Relaxed structures from a DFT study of the aqueous cleavage of the Ge-O bond of Ge(OH)F2-OGe(OH)3 (a cluster model of GeO2) by HF; 3 further explicit waters

They can include metastable forms and fragments. Learned potentials proposed many of the starting structures.

The reactants' complex (3 F, 2 Ge, 11 H and 8 O atoms, singlet), relaxed in B3LYP-D4 in a continuum of water:
24
pbc="F F F"
O 2.981 1.873 -0.773
Ge 1.461 1.034 -0.446
O 1.659 -0.249 0.765
O 0.202 2.196 -0.04
O 1.167 0.218 -2.005
Ge -0.23 -0.395 -2.837
O -1.804 0.271 -2.549
F 0.095 -0.274 -4.545
F -0.246 -2.139 -2.604
F -2.16 1.042 -0.155
O -0.061 -2.394 0.298
O 0.121 0.238 3.005
O -1.729 -0.771 1.392
H 3.397 2.223 0.033
H 1.199 -0.032 1.613
H -0.711 1.796 -0.051
H -1.954 0.573 -1.594
H -1.944 0.01 0.709
H 0.69 -1.76 0.36
H -0.186 -2.545 -0.655
H 0.01 1.168 3.265
H 0.311 -0.242 3.827
H -1.117 -0.378 2.084
H -1.151 -1.464 0.903

The products' complex (3 F, 2 Ge, 11 H and 8 O atoms, singlet), relaxed in B3LYP-D4 in a continuum of water:
24
pbc="F F F"
O 1.598 2.251 -0.498
Ge 2.199 0.951 0.534
O 3.815 1.498 1.007
O 2.352 -0.611 -0.352
O 1.199 0.606 1.94
Ge -2.061 0.946 -0.224
O -1.465 0.745 1.453
F -1.119 2.53 -0.33
F -3.573 1.831 -0.465
F -2.998 -0.639 -0.129
O 0.212 -1.766 -1.238
O -1.243 0.331 -1.708
O -1.302 -2.681 0.596
H 0.624 2.372 -0.434
H 4.359 0.788 1.386
H 3.012 -0.582 -1.066
H -1.855 -0.044 1.866
H -1.636 -3.578 0.437
H -0.355 -0.968 -1.511
H 1.067 -1.368 -0.858
H -2.059 -2.08 0.422
H -0.674 1.014 -2.1
H 0.227 0.666 1.748
H -0.324 -2.213 -0.476

An intermediate (3 F, 2 Ge, 11 H and 8 O atoms, singlet), relaxed in B3LYP-D4 in a continuum of water:
24
pbc="F F F"
O -1.802 0.215 3.234
Ge -1.646 -0.133 1.5
O -2.646 -1.572 1.238
O -2.213 1.27 0.547
O 0.019 -0.334 1.005
Ge 0.889 -1.639 0.086
O 2.42 -0.395 -0.004
F -0.507 -2.818 0.057
F 1.852 -2.707 -1.018
F 1.613 -2.412 1.545
O 1.85 2.071 -0.291
O 0.164 -0.87 -1.62
O -0.541 1.638 -1.533
H -1.439 1.084 3.472
H -2.107 -2.238 0.763
H -3.14 1.516 0.705
H 3.082 -0.655 -0.668
H -0.891 2.054 -2.336
H 2.208 0.608 -0.14
H 2.487 2.548 -0.846
H 0.711 -1.047 -2.404
H -0.094 0.112 -1.63
H 1.001 2.069 -0.797
H -1.271 1.636 -0.864

An intermediate (3 F, 2 Ge, 11 H and 8 O atoms, singlet), relaxed in B3LYP-D4 in a continuum of water:
24
pbc="F F F"
O 1.295 0.812 3.402
Ge 0.907 0.128 1.818
O 2.344 -0.293 0.851
O -0.027 -1.357 2.127
O -0.217 1.133 0.907
Ge -0.028 1.951 -0.669
O 0.217 1.072 -2.214
F -0.123 3.719 -0.633
F 1.802 2.071 -0.495
F -1.867 1.906 -0.897
O 1.105 -1.475 -1.493
O -0.956 -2.203 -0.204
O -2.882 -0.611 -0.734
H 1.933 1.544 3.348
H 2.607 0.492 0.329
H 0.408 -1.993 2.72
H -0.636 0.922 -2.655
H -3.319 -0.813 -1.576
H 1.694 -1.231 -0.749
H 0.845 -0.603 -1.875
H -2.561 0.315 -0.817
H -1.731 -1.562 -0.441
H -0.131 -1.936 -0.785
H -0.681 -1.989 0.737

An intermediate (3 F, 2 Ge, 11 H and 8 O atoms, singlet), relaxed in B3LYP-D4 in a continuum of water:
24
pbc="F F F"
O -2.917 0.952 -1.24
Ge -1.875 0.886 0.188
O -1.667 2.597 0.593
O -2.611 -0.056 1.53
O -0.396 -0.005 -0.139
Ge 0.96 -0.291 1.105
O -0.375 -1.284 2.334
F 0.404 1.191 2.04
F 1.294 -1.923 0.377
F 2.187 -0.625 2.403
O 2.208 0.631 0.07
O 2.423 -0.003 -2.294
O 0.081 -0.899 -2.614
H -3.163 0.071 -1.566
H -0.942 2.682 1.239
H -3.233 0.447 2.08
H -0.389 -2.238 2.144
H -1.306 -0.953 2.195
H 2.36 0.3 -1.245
H 3.077 0.641 0.504
H 1.486 -0.398 -2.523
H 2.551 0.793 -2.839
H 0.05 -1.868 -2.648
H -0.207 -0.65 -1.694

An intermediate (3 F, 2 Ge, 11 H and 8 O atoms, singlet), relaxed in B3LYP-D4 in a continuum of water:
24
pbc="F F F"
O 2.986 1.371 0.171
Ge 1.727 0.495 -0.697
O 1.891 -1.27 -0.568
O 1.684 1.155 -2.321
O 0.106 0.788 0.059
Ge -1.709 0.773 -0.81
O -1.778 -1.19 -0.421
F -1.589 2.547 -1.109
F -2.305 1.055 0.877
F -3.402 0.618 -1.427
O 0.123 0.295 2.62
O -0.893 0.412 -2.41
O -0.058 -2.158 1.206
H 3.283 0.91 0.974
H 2.782 -1.601 -0.774
H 0.767 0.974 -2.654
H -1.107 -1.583 0.261
H 0.012 -1.461 1.891
H 0.091 0.667 1.066
H -2.666 -1.49 -0.161
H 0.743 -2.024 0.654
H 0.917 0.583 3.098
H -0.629 0.662 3.113
H -0.975 -0.527 -2.636

An intermediate (3 F, 2 Ge, 11 H and 8 O atoms, singlet), relaxed in B3LYP-D4 in a continuum of water:
24
pbc="F F F"
O 1.383 1.089 -2.173
Ge 1.874 0.571 -0.578
O 3.28 1.363 0.13
O 2.253 -1.167 -0.593
O 0.4 0.841 0.448
Ge -1.657 1.039 -0.109
O -1.087 1.876 -1.653
F -3.435 1.221 -0.385
F -1.579 2.592 0.838
F -1.91 0.15 1.479
O -0.475 -1.954 2.397
O -1.537 -0.621 -0.946
O -0.044 -2.419 -0.088
H 0.442 1.439 -2.116
H 3.198 2.332 0.152
H 2.992 -1.408 -0.007
H -1.099 2.839 -1.536
H -0.685 -1.668 -0.485
H -0.175 -2.347 0.926
H -1.064 -1.187 2.219
H 0.881 -2.088 -0.275
H -1.448 -0.518 -1.906
H 0.515 0.625 1.39
H -1.021 -2.601 2.87
